Relaxed surfaces of Ta3Ag2N (P4132)

Miller indices refer to the conventional cell with roughly a = 7.1 Å. A slab's termination, or an adsorbate's site, needn't be the most stable one. Unless it was free, the lattice is the bulk crystal's, which may come from another functional.

A (110) slab (24 Ag, 12 N and 36 Ta atoms), relaxed in r2SCAN:
72
Lattice="7.0955 0 0 0 10.0345 0 0 0 29.1025" pbc="T T F"
Ag 4.032 2.435 7.555
Ag 4.838 5.091 7.555
Ta 5.541 7.859 7.679
Ta 3.328 9.701 7.679
Ag 6.021 0.592 8.017
Ag 2.848 6.934 8.017
N 0.887 3.763 8.684
Ta 1.491 1.667 8.806
Ta 0.282 5.858 8.806
Ta 0.887 8.78 9.1
Ta 6.118 3.35 9.427
Ta 2.751 4.176 9.427
N 6.195 7.539 9.603
N 2.674 10.022 9.603
Ta 4.435 8.78 10.017
Ta 3.814 1.706 10.414
Ta 5.055 5.82 10.414
Ag 6.556 0.721 10.695
Ag 2.314 6.805 10.695
N 4.435 3.763 10.782
Ag 1.266 2.499 11.506
Ag 0.508 5.027 11.506
Ta 6.821 7.951 11.607
Ta 2.049 9.609 11.607
Ta 5.612 2.935 12.458
Ta 3.258 4.591 12.458
Ag 4.856 0.002 12.608
Ag 4.013 7.524 12.608
Ag 3.07 1.815 13.303
Ag 5.799 5.711 13.303
N 0.887 8.78 13.303
Ta 0.28 0.829 13.723
Ta 1.494 6.697 13.723
Ta 0.887 3.763 14.151
N 6.209 2.513 14.551
N 2.661 5.013 14.551
Ta 6.209 8.369 14.551
Ta 2.661 9.191 14.551
Ta 4.435 3.763 14.952
Ta 5.041 0.829 15.379
Ta 3.828 6.697 15.379
Ag 2.252 1.815 15.799
Ag 6.618 5.711 15.799
N 4.435 8.78 15.8
Ag 0.466 0.002 16.494
Ag 1.308 7.524 16.494
Ta 6.805 2.935 16.645
Ta 2.064 4.591 16.645
Ta 5.597 7.951 17.496
Ta 3.273 9.609 17.496
Ag 4.056 2.499 17.596
Ag 4.814 5.027 17.596
N 0.887 3.763 18.321
Ag 5.861 0.721 18.407
Ag 3.008 6.805 18.407
Ta 1.508 1.706 18.688
Ta 0.266 5.82 18.688
Ta 0.887 8.78 19.086
N 6.222 7.539 19.5
N 2.648 10.022 19.5
Ta 6.299 3.35 19.676
Ta 2.57 4.176 19.676
Ta 4.435 8.78 20.003
Ta 3.83 1.667 20.296
Ta 5.039 5.858 20.296
N 4.435 3.763 20.418
Ag 6.396 0.592 21.086
Ag 2.473 6.934 21.086
Ta 6.876 7.859 21.424
Ta 1.993 9.701 21.424
Ag 1.29 2.435 21.547
Ag 0.484 5.091 21.547

A (221) slab (40 Ag, 20 N and 60 Ta atoms), relaxed in r2SCAN with the first 41 atoms held:
120
Lattice="10.0345 0 0 5.0173 15.0518 0 0 0 26.268" pbc="T T F"
Ag 5.017 5.247 11.055
Ta 8.356 8.774 11.122
Ta 6.677 11.289 11.131
N 12.543 11.289 11.131
Ta 8.356 13.804 11.14
Ag 10.035 2.279 11.207
Ag 8.214 0.378 11.265
Ta 7.101 3.055 11.331
Ag 7.526 6.002 11.322
Ta 11.289 13.096 11.341
Ta 4.188 9.906 11.522
Ta 10.459 6.683 11.713
N 6.272 9.198 11.723
Ag 4.329 2.967 12.18
Ta 5.867 14.634 12.314
N 10.035 14.634 12.314
Ag 9.346 11.248 12.447
N 11.289 5.017 12.905
Ta 5.442 7.532 12.914
Ta 9.205 4.309 13.105
Ta 6.272 1.119 13.287
Ag 12.543 8.214 13.305
Ta 12.119 11.16 13.296
Ag 5.017 11.936 13.42
Ag 13.231 13.838 13.363
Ta 3.338 0.412 13.487
Ta 1.659 2.927 13.496
N 7.526 2.927 13.496
Ta 3.338 5.442 13.506
Ag 8.214 7.067 13.63
Ag 10.035 8.969 13.572
Ta 6.272 4.734 13.706
Ta 7.101 9.745 13.697
Ag 7.526 12.691 13.687
Ta 9.205 1.544 13.887
N 1.254 0.836 14.088
Ta 10.459 13.373 14.078
Ag 4.329 9.657 14.545
N 5.017 6.272 14.679
Ta 10.884 6.272 14.679
Ag 4.329 2.886 14.812
Ag 9.241 4.756 7.321
Ag 4.468 13.001 7.704
Ta 5.837 1.499 7.797
N 10.088 1.571 8.172
Ag 3.168 0.619 8.411
Ta 10.355 9.095 8.407
Ag 7.598 9.854 8.418
Ta 4.237 6.018 8.541
N 6.294 6.558 8.485
N 2.635 4.699 8.623
Ag 3.077 8.65 8.602
Ag 9.965 13.655 8.57
Ta 1.308 3.075 8.656
Ta 6.649 4.545 8.733
Ta 8.27 2.074 8.828
Ag 5.011 10.586 8.786
Ta 7.108 12.784 8.817
Ta 8.374 7.068 8.862
Ag 12.505 14.371 8.891
Ta 11.29 6.363 8.96
Ta 4.188 3.281 9.149
Ta 12.217 11.361 9.087
Ta 0.527 0.045 9.38
N 6.234 2.549 9.479
Ag 9.386 11.35 9.737
Ta 5.899 8.085 9.867
Ag 9.322 4.546 10.027
N 10.078 7.885 10.029
Ta 5.412 0.847 10.528
N 6.245 13.394 10.591
Ta 14.189 12.658 10.7
Ag 2.521 1.525 10.879
Ta 2.123 4.508 10.928
Ag 3.244 7.228 10.931
Ta 11.307 9.457 10.968
N 11.28 11.69 15.289
Ta 5.439 14.235 15.267
Ta 9.204 11.017 15.461
Ta 7.114 2.799 15.669
Ta 6.282 7.786 15.69
Ag 12.614 14.965 15.661
Ag 5.041 0.585 15.838
Ag 10.009 3.526 15.777
Ag 8.185 5.526 15.776
N 7.489 9.648 15.798
Ta 11.684 9.586 15.847
Ta 13.353 12.151 15.85
Ta 3.347 7.093 15.879
Ta 6.265 11.477 15.991
Ag 8.259 13.693 16.046
Ta 2.112 1.37 16.074
Ag 2.507 4.332 16.065
Ta 9.167 8.265 16.24
N 11.251 7.466 16.377
Ta 5.405 4.989 16.457
N 5.056 13.015 16.95
Ta 10.912 12.823 17.149
Ag 9.323 1.32 17.259
Ag 4.326 9.534 17.277
Ta 10.473 5.794 17.563
N 6.186 3.407 17.725
Ta 4.22 2.606 17.77
Ta 7.139 9.627 17.848
Ta 8.18 3.846 18.03
Ta 6.296 14.544 17.983
Ta 12 8.1 18.148
Ta 13.396 13.81 18.1
Ta 6.66 1.351 18.152
Ag 7.791 6.756 18.225
Ag 9.985 10.18 18.213
Ta 1.321 2.88 18.263
Ag 5.071 7.202 18.338
N 2.575 1.242 18.373
Ag 8.148 12.268 18.374
Ta 9.244 14.989 18.377
Ag 3.054 5.32 18.521
N 11.33 14.382 18.456
Ag 12.575 11.033 18.579
Ta 5.351 11.821 18.581

A (211) slab (32 Ag, 16 N and 48 Ta atoms), relaxed in r2SCAN with the first 38 atoms held:
96
Lattice="10.0345 0 0 0 12.2898 0 0 0 26.16" pbc="T T F"
Ta 1.254 3.254 10.978
Ta 7.101 7.35 10.989
Ag 9.346 5.402 11.141
Ta 5.442 0.512 11.48
N 6.272 2.56 11.468
Ag 0 7.912 11.538
Ta 4.188 3.254 11.713
Ag 8.214 12.009 11.795
Ag 2.509 0.843 12.192
N 2.509 4.609 12.192
Ta 6.677 4.609 12.192
Ag 2.509 8.375 12.192
Ta 0.849 10.754 12.192
N 5.017 10.754 12.192
Ag 8.214 9.498 12.59
Ta 4.188 5.963 12.671
Ag 0 1.305 12.846
N 6.272 6.657 12.917
Ta 5.442 8.705 12.905
Ag 9.346 3.816 13.243
Ta 7.101 1.867 13.396
Ta 1.254 5.963 13.407
Ta 3.338 10.754 13.629
Ta 8.356 6.657 13.652
Ta 2.084 3.254 13.886
Ta 6.272 11.447 13.875
Ag 4.329 1.305 14.038
Ag 5.017 3.816 14.435
Ta 0.425 8.705 14.376
N 1.254 10.754 14.365
Ta 9.205 11.447 14.61
Ag 3.197 7.912 14.692
Ta 1.659 0.512 15.089
N 7.526 0.512 15.089
Ag 7.526 4.278 15.089
N 0 6.657 15.089
Ta 5.867 6.657 15.089
Ag 7.526 9.036 15.089
Ag 9.436 11.929 7.39
Ta 1.166 1.914 7.842
Ta 7.246 9.907 7.817
Ta 8.531 2.44 8.049
Ag 4.177 9.308 7.977
Ta 3.064 6.544 8.118
Ta 6.376 7.484 8.292
Ta 2.004 11.374 8.252
N 1.124 6.76 8.43
Ag 4.957 11.867 8.489
Ag 3.215 3.819 8.614
Ta 0.464 4.595 8.605
Ta 9.229 7.399 8.835
Ag 7.628 4.994 8.941
Ag 7.455 0.175 9.198
Ta 1.639 8.764 9.303
N 10.025 2.598 9.449
Ta 5.915 2.692 9.437
N 7.597 8.713 9.461
Ag 3.288 1.321 9.631
Ag 5.065 5.378 9.847
Ta 9.214 10.08 9.777
Ta 0.423 0.535 10.108
N 1.266 10.809 10.093
Ag 4.33 7.927 10.325
Ta 2.046 5.988 10.511
Ta 6.271 10.08 10.509
Ta 3.361 10.739 10.742
Ta 8.365 2.583 10.807
Ag 3.208 5.389 15.525
Ta 9.223 1.866 15.57
Ag 4.999 9.535 15.643
N 1.307 2.584 15.756
Ta 0.434 4.6 15.834
Ag 4.219 12.003 16.122
Ta 6.286 1.867 16.17
Ta 1.931 10.096 16.332
Ta 8.27 6.645 16.54
Ta 3.382 2.547 16.62
Ta 1.323 7.329 16.684
Ta 7.171 11.504 16.827
Ta 5.528 4.614 17.223
Ag 9.287 9.299 17.153
N 6.264 6.704 17.349
Ag 0.004 11.937 17.372
Ta 4.219 7.32 17.505
Ag 8.295 3.843 17.629
Ta 0.846 2.48 17.739
N 2.649 8.651 17.672
Ta 6.504 8.762 17.8
N 5.187 2.669 17.861
Ag 2.628 4.893 18.102
Ag 2.538 0.219 18.184
Ta 4.079 10.026 18.326
N 5.921 10.822 18.324
Ta 5.344 0.722 18.396
Ag 8.184 1.294 18.457
Ag 0.038 5.656 18.586

A (210) slab (32 Ag, 16 N and 48 Ta atoms), relaxed in r2SCAN:
96
Lattice="7.0955 0 0 0 15.866 0 0 0 27.3118" pbc="T T F"
Ag 4.772 4.161 7.475
N 2.811 14.938 7.636
Ta 1.534 0.634 7.71
Ag 0.763 8.911 7.844
Ag 2.162 11.303 7.836
Ta 4.151 13.569 7.827
N 0.863 2.622 8.076
Ta 5.547 6.836 8.434
Ag 2.854 5.882 8.494
Ag 6.492 14.963 8.691
Ta 6.096 2.028 8.805
Ta 0.268 4.575 8.851
Ta 2.715 2.813 9.005
Ta 3.375 8.665 9
Ta 3.825 0.236 9.143
Ta 6.878 12.086 9.214
Ta 2.016 13.768 9.436
Ag 5.94 9.409 9.714
Ag 4.108 11.355 9.685
Ta 0.869 7.237 10.106
N 4.422 2.049 10.17
N 6.225 5.916 10.176
Ag 1.138 0.517 10.376
Ta 5.033 4.107 10.41
Ta 1.537 10.17 10.574
Ag 4.895 13.75 10.58
N 0.971 12.315 10.849
Ta 4.461 6.994 10.945
N 2.66 8.265 10.915
Ag 2.297 4.912 10.998
Ag 0.502 2.958 11.184
Ta 5.593 0.677 11.432
Ag 3.051 15.223 11.822
Ta 6.217 11.507 11.909
Ta 0.291 14.136 11.943
Ta 3.248 2.273 11.968
Ta 2.671 12.307 12.121
Ta 6.826 5.693 12.23
Ag 6.598 8.606 12.239
Ta 3.855 9.688 12.181
Ta 2.071 7.277 12.73
Ag 4.02 4.988 13.03
Ag 5.804 3.044 13.119
N 4.444 11.517 13.214
N 6.204 15.463 13.25
Ta 0.882 0.916 13.279
Ag 1.316 10.085 13.479
Ta 5.025 13.613 13.494
Ta 1.477 3.84 13.817
Ag 4.864 7.368 13.833
Ta 4.43 0.671 14.033
N 2.656 1.989 14.062
N 0.896 5.936 14.097
Ag 2.256 14.409 14.192
Ag 0.472 12.464 14.282
Ta 5.619 10.175 14.582
Ta 0.308 7.765 15.13
Ag 3.051 8.847 15.073
Ta 3.278 11.76 15.082
Ta 6.219 5.145 15.191
Ta 6.796 15.179 15.344
Ta 3.839 3.317 15.368
Ta 2.669 5.946 15.403
Ag 6.598 2.229 15.49
Ta 2.045 0.909 15.88
Ag 4.049 14.495 16.128
Ag 5.844 12.541 16.313
N 6.207 9.187 16.397
Ta 0.913 10.459 16.367
N 4.519 5.138 16.463
Ag 1.347 3.703 16.732
Ta 5.085 7.282 16.738
Ag 4.686 1.069 16.935
Ta 1.486 13.346 16.902
N 2.677 11.537 17.136
N 0.874 15.403 17.142
Ta 4.417 10.216 17.206
Ag 0.56 6.097 17.627
Ag 2.393 8.043 17.597
Ta 5.564 3.685 17.876
Ta 3.33 5.367 18.098
Ta 0.277 1.351 18.168
Ta 6.922 8.788 18.311
Ta 6.262 14.64 18.307
Ta 3.816 12.877 18.461
Ta 2.548 15.425 18.507
Ag 2.944 2.49 18.62
Ag 6.402 11.57 18.817
Ta 1.999 10.616 18.878
N 4.411 14.831 19.236
Ta 0.604 3.883 19.485
Ag 5.71 6.149 19.476
Ag 4.311 8.541 19.468
Ta 5.082 0.953 19.601
N 6.359 2.515 19.676
Ag 1.225 13.292 19.836

A (221) slab (40 Ag, 20 N and 60 Ta atoms), relaxed in r2SCAN with the first 38 atoms held:
120
Lattice="10.0345 0 0 5.0173 15.0518 0 0 0 26.5924" pbc="T T F"
Ag 8.214 13.757 11.131
Ta 2.084 1.383 11.198
Ag 2.509 4.329 11.189
Ta 6.272 11.424 11.207
Ta 9.205 8.234 11.389
Ta 5.442 5.011 11.58
N 11.289 7.526 11.589
Ag 9.346 1.295 12.047
N 5.017 12.961 12.18
Ta 10.884 12.961 12.18
Ag 4.329 9.576 12.314
N 6.272 3.345 12.772
Ta 10.459 5.86 12.781
Ta 4.188 2.637 12.972
Ag 7.526 6.542 13.172
Ta 7.101 9.488 13.163
Ag 8.214 12.166 13.229
Ta 6.272 14.499 13.153
Ag 10.035 10.264 13.287
N 2.509 1.254 13.363
Ta 6.677 1.254 13.363
Ta 8.356 3.77 13.372
Ag 5.017 7.297 13.439
Ta 13.373 13.791 13.354
Ag 3.197 5.395 13.496
Ta 1.254 3.062 13.572
Ta 12.119 8.072 13.563
Ag 12.543 11.019 13.554
Ta 9.205 14.923 13.754
Ta 5.442 11.7 13.945
N 11.289 14.216 13.954
Ag 9.346 7.985 14.412
Ta 5.867 4.599 14.545
N 10.035 4.599 14.545
Ag 9.346 1.214 14.679
N 6.272 10.035 15.137
Ta 10.459 12.55 15.146
Ta 4.188 9.327 15.337
Ag 9.462 11.33 7.581
Ta 5.817 14.953 7.656
N 10.065 14.965 8.043
N 11.33 4.854 8.344
Ta 5.346 7.437 8.274
Ag 12.618 8.195 8.282
Ag 13.197 13.998 8.304
Ta 9.254 4.326 8.437
Ag 4.936 11.986 8.426
N 7.612 3.035 8.477
Ag 8.104 6.977 8.459
Ta 6.325 1.384 8.557
Ta 1.599 2.827 8.629
Ta 3.232 0.372 8.715
Ta 3.368 5.434 8.742
Ag 10.028 8.914 8.658
Ta 12.105 11.124 8.673
Ag 7.466 12.695 8.765
Ta 6.278 4.719 8.875
Ta 9.176 1.614 9.037
Ta 7.193 9.669 8.991
Ta 10.547 13.433 9.259
N 1.189 0.855 9.384
Ag 4.267 2.903 9.631
Ag 4.363 9.691 9.609
Ta 10.937 6.394 9.725
N 5.041 6.234 9.908
Ta 5.391 14.217 10.406
N 11.237 11.724 10.452
Ta 9.152 10.983 10.582
Ta 7.136 2.845 10.795
Ag 8.265 5.57 10.799
Ta 6.276 7.77 10.849
Ag 12.522 14.913 10.766
Ag 10.035 3.6 10.993
Ta 3.333 7.092 11.018
Ta 11.686 9.634 10.983
Ta 13.348 12.135 10.989
Ag 4.994 0.697 11.093
N 7.502 9.591 11.058
Ta 2.094 1.12 15.531
Ta 11.294 6.12 15.549
Ag 7.597 13.29 15.528
Ag 4.997 1.836 15.646
Ag 3.187 3.823 15.605
Ta 8.359 5.428 15.729
Ta 6.665 7.918 15.732
N 12.517 7.962 15.67
Ta 8.35 10.476 15.72
Ag 5.037 13.96 15.707
Ag 7.524 2.665 15.935
Ta 11.295 9.791 15.866
Ag 13.278 12.011 15.919
Ta 12.143 14.746 15.939
Ta 4.156 6.574 16.142
Ta 10.428 3.316 16.331
N 6.244 5.786 16.277
N 10.083 11.34 16.826
Ta 5.905 11.161 16.993
Ag 9.371 7.888 17.128
Ag 9.321 14.69 17.132
Ta 5.421 4.103 17.437
Ta 9.222 0.927 17.637
N 1.153 1.709 17.572
Ta 12.198 7.925 17.729
Ta 3.155 2.152 17.907
Ta 11.318 12.871 17.857
Ag 2.512 4.926 17.975
Ta 7.077 6.412 18.037
Ta 8.379 12.14 17.973
Ta 6.653 14.721 18.013
Ta 6.329 1.213 18.13
Ag 5.005 8.606 18.073
Ag 9.955 5.551 18.23
N 12.608 14.612 18.235
Ag 13.152 10.604 18.266
N 6.318 12.699 18.336
Ta 14.269 13.309 18.254
Ag 8.04 3.606 18.42
Ag 7.589 9.369 18.45
Ta 10.379 10.146 18.452
Ag 4.53 6.155 19.23

A (211) slab (32 Ag, 16 N and 48 Ta atoms), relaxed in r2SCAN:
96
Lattice="10.0345 0 0 0 12.2898 0 0 0 27.2814" pbc="T T F"
Ag 9.409 12.052 7.361
Ta 1.163 1.938 7.878
Ta 8.544 2.5 8.054
Ta 1.896 11.346 8.265
Ag 4.921 11.5 8.551
Ta 0.384 4.578 8.7
Ag 3.178 3.807 8.783
N 0.977 6.695 8.863
Ag 7.588 4.992 9.043
Ta 9.109 7.391 8.956
Ag 7.405 0.193 9.203
Ta 1.547 8.728 9.386
Ag 3.391 1.238 9.489
N 0.022 2.57 9.501
Ta 5.929 2.735 9.462
N 7.682 8.759 9.613
Ta 9.246 10.112 9.679
Ag 5.04 5.466 9.897
Ta 0.438 0.506 10.116
Ag 4.32 8.1 10.108
N 1.254 10.766 10.138
Ta 2.172 5.928 10.401
Ta 6.388 10.082 10.593
Ta 3.336 10.744 10.731
Ta 8.379 2.562 10.815
Ta 7.001 7.306 10.967
Ta 1.244 3.317 11.078
Ag 9.266 5.415 11.165
Ta 5.452 0.521 11.43
N 6.304 2.567 11.512
Ag 10.015 7.909 11.626
Ta 4.217 3.276 11.656
Ag 8.227 12.009 11.755
Ag 2.546 0.887 12.087
Ag 2.533 8.342 12.12
Ta 6.682 4.631 12.228
N 2.548 4.65 12.182
Ta 0.839 10.735 12.206
N 5.029 10.769 12.16
Ta 4.186 5.986 12.634
Ag 8.215 9.511 12.662
Ta 5.436 8.71 12.847
Ag 0.022 1.294 12.888
N 6.263 6.661 12.925
Ag 9.348 3.826 13.287
Ta 7.111 1.858 13.388
Ta 1.269 5.976 13.42
Ta 3.341 10.759 13.582
Ta 8.359 6.651 13.7
Ta 2.094 3.263 13.893
Ta 6.286 11.435 13.861
Ag 4.331 1.294 13.995
Ag 5.04 3.827 14.393
Ta 0.419 8.701 14.434
N 1.246 10.749 14.356
Ag 3.197 7.9 14.619
Ta 9.204 11.425 14.647
Ta 1.665 0.489 15.053
N 7.566 0.47 15.099
N 0.011 6.641 15.121
Ta 5.857 6.676 15.075
Ag 7.563 4.234 15.194
Ag 7.55 9.068 15.161
Ag 3.209 5.401 15.527
Ta 9.235 1.845 15.625
Ag 4.998 9.502 15.655
N 1.287 2.554 15.769
Ta 0.434 4.6 15.851
Ag 4.248 11.995 16.117
Ta 6.261 1.804 16.203
Ta 1.984 10.105 16.315
Ta 3.362 2.559 16.466
Ta 8.353 6.666 16.55
Ta 1.371 7.329 16.689
Ta 7.189 11.482 16.88
N 6.271 6.645 17.143
Ta 5.456 4.615 17.165
Ag 9.337 9.311 17.174
Ag 0.022 11.945 17.384
Ta 4.229 7.298 17.603
N 2.665 8.652 17.668
Ta 0.912 2.386 17.82
N 5.039 2.551 17.781
Ag 8.408 3.883 17.793
Ta 6.564 8.683 17.896
Ag 2.388 4.928 18.078
Ag 2.57 0.129 18.238
Ta 4.092 10.02 18.326
N 5.994 10.715 18.419
Ag 8.195 1.314 18.499
Ta 5.402 0.542 18.582
Ag 9.938 5.91 18.731
Ta 6.914 6.065 19.016
Ta 3.526 2.62 19.227
Ta 6.181 3.183 19.403
Ag 4.392 5.358 19.92

A (310) slab (40 Ag, 20 N and 60 Ta atoms), relaxed in r2SCAN:
120
Lattice="7.0955 0 0 0 22.4379 0 0 0 26.2279" pbc="T T F"
Ag 4.804 19.406 7.482
N 0.808 18.034 7.998
N 6.164 5.117 8.206
Ag 5.999 8.528 8.199
Ta 6.823 11.274 8.216
Ag 6.531 14.146 8.159
Ta 5.273 3.359 8.253
Ta 0.826 6.196 8.409
Ag 0.613 1.745 8.512
Ag 3.973 10.382 8.46
Ta 6.193 17.099 8.474
Ag 2.399 3.883 8.62
Ta 3.909 15.333 8.672
Ta 2.657 17.792 8.722
Ag 2.892 20.96 8.728
Ta 5.531 22.074 8.729
Ta 1.998 12.481 8.775
Ta 4.31 6.059 9.043
Ta 0.264 19.745 8.988
N 2.598 7.313 9.129
Ta 1.509 9.136 9.233
Ta 3.365 1.23 9.511
Ag 4.8 12.693 9.581
Ag 1.285 15.347 9.648
N 4.461 16.931 9.787
N 0.88 11.119 9.94
Ta 6.781 4.563 10.246
Ta 5.027 18.893 10.318
N 6.133 20.83 10.341
Ta 0.858 22.123 10.504
Ag 5.922 1.82 10.585
Ag 6.561 7.394 10.567
Ta 3.817 8.396 10.641
Ta 6.159 10.279 10.701
Ag 4.03 3.702 10.797
Ta 2.103 5.964 10.864
Ta 5.622 15.342 10.87
Ag 0.515 17.596 10.958
Ag 2.285 19.603 11.029
Ta 2.662 10.998 11.094
Ta 0.28 12.887 11.081
Ag 3.036 13.971 11.136
Ta 4.432 21.724 11.276
N 2.678 0.557 11.435
Ta 1.539 2.421 11.398
Ta 3.24 16.836 11.608
N 0.954 4.469 12.001
Ag 4.864 5.923 11.961
Ag 1.27 8.64 12.043
N 4.421 10.077 12.023
Ta 6.815 20.215 12.329
Ta 5.026 12.176 12.516
N 6.201 14.022 12.572
Ta 0.868 15.316 12.738
Ag 6.605 0.625 12.859
Ta 3.858 1.722 12.91
Ta 6.235 3.562 12.943
Ag 5.782 17.461 12.857
Ag 4.004 19.404 13.032
Ta 5.611 8.583 13.141
Ta 2.064 21.708 13.087
Ag 0.456 10.888 13.196
Ta 2.687 4.291 13.285
Ta 0.31 6.131 13.317
Ag 3.057 7.228 13.369
Ag 2.235 12.831 13.37
Ta 4.416 14.976 13.489
N 2.653 16.269 13.655
Ta 1.478 18.115 13.712
Ta 3.267 10.076 13.899
N 4.502 3.385 14.227
N 0.874 20.214 14.205
Ag 4.817 21.651 14.184
Ag 1.316 1.93 14.267
Ta 6.788 13.455 14.62
Ta 5.087 5.432 14.83
N 6.226 7.296 14.793
Ta 0.884 8.567 14.952
Ag 6.584 16.321 15.092
Ta 3.827 17.404 15.146
Ta 6.21 19.293 15.134
Ag 5.833 10.688 15.199
Ag 4.063 12.695 15.27
Ta 5.65 1.89 15.364
Ag 0.482 4.151 15.431
Ta 2.074 14.949 15.358
Ta 2.611 20.012 15.527
Ag 2.374 6.033 15.643
Ta 0.269 21.895 15.587
Ag 3.014 0.459 15.661
Ta 4.406 8.168 15.724
N 2.585 9.461 15.887
Ta 1.479 11.398 15.91
Ta 3.234 3.29 15.982
N 4.428 19.172 16.288
N 0.913 13.36 16.441
Ag 4.833 14.944 16.58
Ag 1.252 17.598 16.647
Ta 6.913 6.623 16.717
Ta 5.057 21.155 16.995
N 6.146 0.541 17.099
Ta 0.762 1.794 17.185
Ta 3.812 10.547 17.24
Ta 1.983 8.217 17.499
Ag 6.44 9.331 17.5
Ta 6.205 12.499 17.506
Ta 5.546 17.81 17.453
Ag 5.947 3.97 17.608
Ta 0.362 14.958 17.556
Ag 4.161 6.108 17.716
Ta 4.374 1.657 17.819
Ta 2.645 13.192 17.754
Ag 0.425 19.91 17.768
N 2.616 2.737 18.022
Ta 1.725 4.495 17.975
Ta 3.275 19.017 18.012
Ag 2.451 21.763 18.029
Ag 2.983 16.145 18.069
N 4.356 12.257 18.229
Ag 1.256 10.885 18.746

A (311) slab (40 Ag, 20 N and 60 Ta atoms), relaxed in r2SCAN with the first 42 atoms held:
120
Lattice="10.0345 0 0 5.0173 16.6404 0 0 0 25.3203" pbc="T T F"
N 1.254 1.891 10.728
N 6.272 10.211 10.728
N 5.017 14.371 10.728
Ta 10.884 14.371 10.728
Ag 4.329 4.746 10.901
Ag 8.214 13.066 10.901
Ag 7.526 0.073 11.142
Ta 9.205 2.531 11.09
Ta 2.084 6.691 11.09
Ta 11.289 9.443 11.09
Ta 5.442 12.23 11.073
Ta 8.356 10.083 11.452
Ag 5.017 7.149 11.729
Ta 1.659 3.782 11.798
N 7.526 3.782 11.798
Ag 5.017 0.415 11.866
Ta 13.373 14.121 12.143
Ta 2.084 0.873 12.505
Ta 9.205 5.033 12.505
Ag 7.526 7.49 12.453
Ta 10.459 11.974 12.522
Ta 6.272 14.761 12.505
Ag 4.329 2.818 12.695
Ag 13.231 11.138 12.695
N 11.289 5.673 12.867
Ta 5.867 9.833 12.867
N 10.035 9.833 12.867
N 11.289 13.993 12.867
Ag 9.346 0.207 13.04
Ag 3.197 8.528 13.04
Ta 7.101 2.153 13.229
Ta 6.272 4.905 13.229
Ta 10.459 7.692 13.213
Ta 9.205 14.633 13.229
Ag 7.526 12.176 13.281
Ta 3.338 5.545 13.592
Ag 10.035 2.611 13.868
N 7.526 15.884 13.937
Ta 11.694 15.884 13.937
Ag 5.017 12.517 14.006
Ta 8.356 9.583 14.282
Ag 2.509 2.952 14.592
Ag 5.044 16.047 7.472
Ag 4.985 9.508 7.569
Ta 11.635 13.073 7.891
N 7.567 12.882 7.962
Ag 2.624 0.001 8.079
Ta 8.012 6.403 8.1
Ag 4.271 12.106 8.201
Ag 8.221 3.639 8.278
Ta 9.129 14.064 8.27
Ta 5.417 4.155 8.432
Ag 9.185 9.142 8.39
Ta 12.228 9.824 8.369
N 6.107 6.418 8.521
Ta 11.398 7.281 8.469
N 11.199 14.889 8.491
Ag 8.263 0.999 8.722
N 5.164 2.187 8.718
Ag 2.606 4.667 8.748
Ta 0.838 2.375 8.817
Ta 7.021 11.239 8.94
Ta 5.483 0.144 9.012
Ta 4.198 7.102 8.973
Ta 6.283 14.051 9.075
Ta 13.312 14.669 9.331
Ag 9.988 11.53 9.486
Ag 10.095 4.99 9.632
Ta 6.665 8.294 9.673
N 2.59 8.327 9.803
Ta 3.355 2.071 9.935
Ag 12.534 12.005 10.308
Ta 5.415 16.548 10.349
Ta 7.077 5.421 10.391
Ta 4.208 9.61 10.369
Ta 6.315 2.628 10.491
Ag 9.334 7.412 10.514
Ag 8.22 15.695 10.529
Ta 4.198 0.508 14.642
Ta 5.412 7.412 14.598
Ta 11.286 10.207 14.62
Ta 12.109 12.997 14.626
Ag 8.303 6.647 14.839
Ta 10.857 5.213 14.944
Ag 14.271 14.911 14.867
N 6.326 1.207 14.959
N 4.947 5.315 15.004
N 6.289 9.403 14.969
Ag 8.225 3.994 15.2
Ag 9.322 12.25 15.219
Ta 1.295 0.397 15.253
Ta 7.042 14.229 15.328
Ta 5.433 3.211 15.377
Ta 4.211 10.045 15.395
Ag 2.414 7.655 15.489
Ta 8.399 0.967 15.818
N 12.614 11.354 15.879
Ta 6.647 11.306 16.057
Ag 10.083 14.68 16.096
Ta 3.174 5.102 16.403
Ag 9.958 8.168 16.414
Ta 6.297 5.667 16.618
Ta 10.474 2.785 16.714
Ta 7.043 8.439 16.682
Ta 4.189 12.521 16.761
Ta 5.888 0.652 16.855
Ag 12.619 14.98 17.041
N 10.199 0.783 17.063
Ag 3.427 2.177 17.056
N 11.275 4.805 17.107
Ta 11.371 12.366 17.24
N 6.096 13.162 17.218
Ta 9.479 5.575 17.264
Ta 12.198 9.906 17.322
Ta 5.428 15.45 17.303
Ag 4.398 7.783 17.366
Ag 9.119 10.563 17.396
Ag 8.219 16.105 17.405
Ag 7.422 3.096 17.602
Ta 8.005 13.314 17.612
